Crystal record: Zr2NTe (P63/mmc)

Zr2NTe was modelled from Zr2BTe (P63/mmc; itself a constructed crystal) by replacing B by N.

How was it computed?
r2SCAN: meta-GGA DFT (our DFT code), gave the structure
HSE06: hybrid DFT (our DFT code), relaxed for itself
PBEsol: plane-wave DFT (our DFT code), relaxed for itself

Computing times, on virtual CPUs of a shared Intel Xeon server
Method | k-points | One run
r2SCAN (our DFT code) | 11×11×3 | 65 s on 1 CPU
PBEsol (our DFT code) | 11×11×3 | 74 s on 1 CPU
TM (VASP) | 11×11×3 | not given
r2SCAN+SOC (our DFT code) | 11×11×3 | 3 min on 1 CPU
HSE06 (our DFT code) | 9×9×3 | 2 min on 4 CPUs
One run is the wall time to compute the 8-atom cell from scratch, at fixed geometry with those k-points, plus any analysis of its bands, orbitals and charges, which differs between methods.

The resistivity is only the part that phonons cause in a perfect, ordered crystal, by the Boltzmann equation with harmonic phonons and no thermal expansion. In tests, half of 74 compounds measured 1.1 to 2 times r2SCAN's value, or 1.2 to 2.1 times PBEsol's, in part from their defects. A quarter measured more, carbides often several times as much, and a few about a third less than was computed. The mean over directions is the inverse of the mean conductivity, and is near a polycrystal's value. HSE06 tends to make a metal's bands too wide and its moments too large, so a GGA is often nearer to measurement.

Where are the atoms?
data_Zr2NTe
_symmetry_space_group_name_H-M 'P63/mmc'
_symmetry_Int_Tables_number 194
_cell_length_a 3.552
_cell_length_b 3.552
_cell_length_c 12.986
_cell_angle_alpha 90
_cell_angle_beta 90
_cell_angle_gamma 120
loop_
_atom_site_label
_atom_site_fract_x
_atom_site_fract_y
_atom_site_fract_z
N1 0 0 0
Zr1 0.6667 0.3333 0.0844
Te1 0.3333 0.6667 0.25

What does the calculation predict?
Method | Formation energy (eV/atom) | Volume per atom (Å³) | Resistivity from phonons at 300 K (mean over directions), in μΩ cm | Bulk modulus (GPa)
r2SCAN | −1.324 | 17.73 | 29.8 | n/a
HSE06 | −1.298 | 17.37 | n/a | n/a
PBEsol | −1.335 | 17.14 | 22.4 | 151

It has no band gap in r2SCAN, and the states at the Fermi level are mainly Zr d. It has none in HSE06 either.

What is known of its stability?
At 0 K, r2SCAN finds no imaginary vibration in a supercell of 256 atoms.